Relaxed surfaces of Pd6S (P-31c)

Miller indices refer to the conventional cell with roughly a = 5.1 Å, c = 9.8 Å. A slab's termination, or an adsorbate's site, needn't be the most stable one. Unless it was free, the lattice is the bulk crystal's, which may come from another functional.

A (0001) slab (48 Pd and 8 S atoms), relaxed in r2SCAN:
56
Lattice="5.0828 0 0 0 8.8037 0 0 0 33.4595" pbc="T T F"
S 0.014 5.864 7.252
Pd 0.894 4.208 8.447
Pd 3.21 5.917 8.431
Pd 0.896 7.52 8.442
Pd 3.351 0.052 8.484
Pd 0.87 1.476 8.501
Pd 3.442 2.867 8.482
Pd 4.107 4.542 10.648
Pd 1.54 5.742 10.649
Pd 4.347 7.366 10.645
Pd 1.669 0.111 10.702
Pd 4.226 1.358 10.683
Pd 1.848 2.899 10.676
S 0 2.992 11.922
S 2.536 7.271 11.938
Pd 3.394 0.109 13.216
Pd 0.884 1.381 13.224
Pd 3.258 2.882 13.221
Pd 0.954 4.546 13.208
Pd 3.523 5.727 13.205
Pd 0.695 7.349 13.204
Pd 4.185 4.257 15.447
Pd 1.854 5.895 15.433
Pd 4.151 7.452 15.443
Pd 4.358 1.469 15.465
Pd 1.611 3.046 15.455
Pd 1.63 8.684 15.45
S 0.015 5.867 16.705
S 2.527 1.465 16.755
Pd 0.687 1.493 18.027
Pd 3.474 3.05 18.017
Pd 0.911 4.282 18.009
Pd 3.266 5.871 17.995
Pd 0.931 7.448 18.004
Pd 3.44 8.658 18.013
Pd 4.23 4.511 20.243
Pd 1.657 5.783 20.235
Pd 4.366 7.284 20.239
Pd 1.587 0.144 20.252
Pd 4.101 1.325 20.255
Pd 1.847 2.947 20.256
S 0.005 2.869 21.522
S 2.541 7.394 21.537
Pd 3.517 0.14 22.812
Pd 1.002 1.34 22.811
Pd 3.277 2.964 22.815
Pd 0.872 4.513 22.757
Pd 3.398 5.76 22.777
Pd 0.693 7.301 22.783
Pd 4.414 1.515 25.028
Pd 1.646 3.118 25.018
Pd 4.273 4.454 24.976
Pd 1.671 5.877 24.958
Pd 4.182 7.269 24.977
Pd 1.647 8.61 25.013
S 2.527 1.462 26.207

A (0001) slab (24 Pd and 4 S atoms), relaxed in r2SCAN with the first 14 atoms held:
28
Lattice="5.0828 0 0 -2.5414 4.4018 0 0 0 32.1778" pbc="T T F"
S 0 2.935 11.935
Pd 3.446 0.136 13.217
Pd 0.936 1.349 13.217
Pd 3.242 2.917 13.217
Pd -0.701 1.485 15.448
Pd 1.606 3.052 15.448
Pd -0.905 4.266 15.448
S 2.541 1.467 16.73
Pd 0.701 1.485 18.012
Pd -1.606 3.052 18.012
Pd 0.905 4.266 18.012
Pd 1.636 0.136 20.243
Pd 4.147 1.349 20.243
Pd 1.841 2.917 20.243
S 2.541 1.467 7.216
Pd 0.693 1.483 8.456
Pd -1.603 3.06 8.456
Pd 0.91 4.26 8.456
Pd 1.626 0.149 10.671
Pd 4.141 1.333 10.671
Pd 1.857 2.92 10.671
S 0 2.935 21.513
Pd 3.454 0.107 22.784
Pd 0.907 1.357 22.784
Pd 3.263 2.938 22.784
Pd -0.839 1.487 24.967
Pd 1.673 2.931 24.967
Pd -0.834 4.385 24.967

A (11-22) slab (60 Pd and 10 S atoms), relaxed in r2SCAN:
70
Lattice="8.8037 0 0 0 10.8535 0 0 0 23.7151" pbc="T T F"
S 2.966 2.231 7.042
S 1.436 7.658 7.042
Pd 4.498 0.586 7.343
Pd 1.328 0.684 7.287
Pd 8.708 6.012 7.343
Pd 3.074 6.111 7.287
Pd 7.294 0.632 7.401
Pd 7.319 3.579 7.402
Pd 5.912 6.058 7.401
Pd 5.886 9.006 7.402
Pd 1.397 3.734 7.644
Pd 3.005 9.161 7.644
Pd 4.498 3.751 7.676
Pd 8.707 9.178 7.676
Pd 5.815 1.786 9.415
Pd 2.932 1.924 9.398
Pd 7.39 7.212 9.415
Pd 1.47 7.351 9.398
Pd 0.085 1.865 9.456
Pd 4.317 7.292 9.456
S 7.313 3.432 9.591
S 5.893 8.859 9.591
Pd 2.897 4.923 9.694
Pd 1.505 10.35 9.694
Pd 0.134 4.924 9.868
Pd 5.712 4.935 9.894
Pd 4.268 10.351 9.868
Pd 7.493 10.362 9.894
Pd 1.398 2.907 11.648
Pd 4.503 2.925 11.582
Pd 3.003 8.334 11.648
Pd 8.702 8.352 11.582
Pd 7.318 3.031 11.789
Pd 5.887 8.458 11.789
Pd 5.887 0.539 11.926
S 2.947 4.499 11.858
Pd 7.318 5.966 11.926
S 1.455 9.925 11.858
Pd 8.702 0.645 12.133
Pd 3.003 0.664 12.067
Pd 1.398 6.09 12.067
Pd 4.503 6.072 12.133
Pd 0.134 4.073 13.847
Pd 5.712 4.062 13.821
Pd 4.268 9.5 13.847
Pd 7.493 9.489 13.821
Pd 2.897 4.074 14.021
Pd 1.505 9.501 14.021
S 5.893 0.138 14.125
S 7.313 5.565 14.125
Pd 1.47 1.646 14.317
Pd 4.317 1.705 14.259
Pd 7.39 1.785 14.301
Pd 0.085 7.132 14.259
Pd 2.932 7.073 14.317
Pd 5.815 7.212 14.301
Pd 4.498 5.246 16.039
Pd 8.707 10.673 16.039
Pd 1.397 5.263 16.071
Pd 3.005 10.69 16.071
Pd 5.912 2.939 16.314
Pd 7.319 5.418 16.313
Pd 7.294 8.366 16.314
Pd 5.886 10.845 16.313
Pd 3.074 2.886 16.428
Pd 8.708 2.985 16.372
Pd 1.328 8.313 16.428
Pd 4.498 8.412 16.372
S 1.436 1.339 16.673
S 2.966 6.766 16.673

A (11-23) slab (72 Pd and 12 S atoms), relaxed in r2SCAN:
84
Lattice="8.8037 0 0 -4.4018 12.2512 0 0 0 25.7196" pbc="T T F"
S 7.322 3.418 6.75
Pd 3.07 4.532 7.237
S 1.453 10.501 7.571
Pd -0.007 1.996 7.737
Pd 5.747 2.054 7.678
Pd -0.038 4.885 7.719
Pd 5.868 4.909 7.652
Pd 2.876 1.875 7.794
Pd -3.018 11.873 8.223
Pd 3.004 9.085 8.447
Pd 2.917 12.003 8.408
Pd -0.001 9.065 8.541
Pd -0.022 11.984 8.462
Pd -2.901 9.104 8.598
Pd -1.479 6.792 9.051
Pd 1.373 6.78 9.113
Pd 4.505 6.837 9.106
S 2.959 5.24 9.298
Pd 1.474 3.511 9.538
Pd 7.312 3.528 9.63
Pd 4.452 3.554 9.625
Pd 5.901 1.247 10.279
Pd -0.102 1.321 10.397
Pd 3.078 1.303 10.423
Pd -1.363 10.435 10.448
S -2.924 12.011 10.423
Pd 1.478 10.549 10.491
Pd 4.266 10.479 10.475
Pd 2.892 8.159 11.014
Pd 0.136 8.22 11.21
Pd 5.723 8.217 11.231
S -1.461 6.677 11.28
Pd 5.825 5.049 11.427
Pd 0.089 5.072 11.383
Pd 2.92 5.173 11.544
Pd 1.484 2.792 12.219
Pd 4.291 2.886 12.38
Pd 7.445 2.88 12.382
S 5.861 1.304 12.497
Pd -0.112 11.959 12.461
Pd 3.021 11.961 12.479
Pd -2.907 12.129 12.648
Pd -1.494 9.612 13.071
S 2.942 8.185 13.222
Pd 1.381 9.78 13.24
Pd 1.359 6.61 13.338
Pd 4.513 6.604 13.34
Pd 4.514 9.782 13.259
Pd -1.484 6.697 13.501
Pd 5.883 4.316 14.175
Pd -0.089 4.417 14.336
Pd 2.979 4.44 14.293
S 1.461 2.813 14.44
Pd -0.136 1.269 14.51
Pd 3.08 1.272 14.488
Pd 5.911 1.331 14.705
Pd 2.924 11.192 15.229
Pd 0.136 11.261 15.245
Pd 0.102 8.168 15.323
Pd 5.726 8.186 15.296
S -1.478 9.729 15.296
Pd -3.039 11.306 15.272
Pd 2.902 8.243 15.441
Pd 4.351 5.935 16.095
Pd 1.492 5.962 16.09
Pd -1.474 5.979 16.181
S 5.845 4.249 16.422
Pd 4.299 2.652 16.614
Pd 7.431 2.709 16.607
Pd 1.479 2.698 16.669
Pd 2.901 0.385 17.122
Pd 0.001 0.425 17.179
Pd 5.8 0.405 17.273
Pd 1.485 9.738 17.311
Pd 4.424 9.757 17.257
Pd -1.384 9.867 17.496
Pd 5.928 7.614 17.926
Pd 0.038 4.604 18.001
Pd 3.056 7.435 18.042
Pd 0.007 7.493 17.982
Pd 2.935 4.581 18.068
S 2.949 11.239 18.149
Pd 5.734 4.958 18.483
S 1.481 6.072 18.969

A (10-11) slab (36 Pd and 6 S atoms), relaxed in r2SCAN:
42
Lattice="5.0828 0 0 2.5414 10.5518 0 0 0 26.8985" pbc="T T F"
Pd 3.721 2.49 8.028
Pd 6.041 10.325 7.982
S 4.504 4.7 8.325
Pd 5.725 6.682 8.619
Pd 1.223 1.382 8.889
Pd 1.605 4.055 8.876
Pd 4.129 8.798 9.079
Pd 3.19 6.216 9.55
S 2.513 10.215 9.552
Pd 4.333 3.654 10.347
Pd 3.482 0.991 10.463
Pd 6.664 8.409 10.512
Pd 5.965 5.78 11.152
Pd 1.715 2.9 11.343
Pd 0.935 0.196 11.58
Pd 4.141 7.893 11.624
Pd 3.446 5.336 12.26
Pd 4.396 2.291 12.731
Pd 5.957 10.275 12.878
Pd 1.852 7.318 13.227
S 2.62 3.54 13.295
S 5.005 8.382 13.604
Pd 5.772 4.604 13.671
Pd 1.667 1.647 14.02
Pd 3.228 9.631 14.167
Pd 4.178 6.586 14.638
Pd 4.148 1.175 15.318
Pd 3.483 4.029 15.275
Pd 5.909 9.022 15.556
Pd 1.66 6.142 15.747
Pd 1.601 0.379 16.436
Pd 0.96 3.513 16.387
Pd 3.291 8.268 16.552
S 5.111 1.707 17.346
Pd 4.434 5.706 17.349
Pd 3.495 3.124 17.819
Pd 6.02 7.868 18.023
Pd 6.401 10.54 18.01
Pd 1.899 5.24 18.279
S 3.12 7.222 18.573
Pd 1.583 1.597 18.916
Pd 3.903 9.432 18.87

A (11-21) slab (60 Pd and 10 S atoms), relaxed in r2SCAN with the first 28 atoms held:
70
Lattice="8.8037 0 0 -4.4018 9.9208 0 0 0 26.214" pbc="T T F"
S 2.935 3.619 10.825
Pd -1.485 5.038 11.174
Pd 1.349 5.098 11.401
Pd 4.538 5.09 11.371
Pd -0.136 7.435 11.507
Pd 3.052 7.427 11.477
Pd -2.917 7.487 11.704
S 1.467 8.905 12.053
Pd 1.485 0.403 12.402
Pd 4.266 0.455 12.6
Pd 7.454 0.463 12.629
Pd 0.136 2.8 12.735
Pd 5.751 2.792 12.705
Pd 2.917 2.852 12.933
S -1.467 4.271 13.281
Pd 2.917 5.689 13.63
Pd 0.136 5.741 13.828
Pd 5.751 5.749 13.858
Pd -1.349 8.078 13.934
Pd 4.266 8.086 13.963
Pd 1.485 8.138 14.161
S -2.935 9.556 14.51
Pd 5.887 1.054 14.859
Pd -0.136 1.106 15.056
Pd 3.052 1.114 15.086
Pd 1.349 3.443 15.162
Pd 4.538 3.451 15.192
Pd -1.485 3.503 15.389
S 1.365 7.727 7.22
S -1.459 3.349 7.629
Pd -2.944 9.316 7.684
Pd 2.999 9.112 7.823
Pd -0.102 9.273 7.82
Pd -0.069 1.592 8.039
Pd 5.843 1.657 7.961
Pd 2.934 1.648 8.098
Pd 2.897 4.366 8.75
Pd 0.068 4.343 8.984
Pd 5.821 4.391 8.951
Pd 4.273 6.738 9.032
Pd -1.268 6.773 8.952
Pd 1.498 6.766 9.211
S -2.901 8.15 9.558
Pd 1.524 9.768 10.028
Pd -1.377 9.695 10.194
Pd 4.327 9.676 10.175
Pd 1.367 2.131 10.283
Pd 4.542 2.185 10.312
Pd 7.355 2.252 10.395
S 2.923 4.889 15.723
Pd -1.441 6.246 16.229
Pd 4.504 6.338 16.264
Pd 1.397 6.4 16.299
Pd -0.072 8.796 16.358
Pd 3.005 8.783 16.368
Pd -2.88 8.63 16.472
S 5.872 0.396 17.003
Pd 1.476 1.675 17.432
Pd 4.223 1.798 17.526
Pd 7.511 1.786 17.569
Pd 0.159 4.106 17.601
Pd 5.742 4.106 17.625
Pd 2.893 4.187 17.818
S -1.439 5.438 18.442
Pd 3.001 7.022 18.502
Pd -3.014 7.048 18.637
Pd 0.042 7.133 18.559
Pd -1.485 9.487 18.569
Pd 4.48 9.457 18.551
Pd 1.588 9.321 18.941
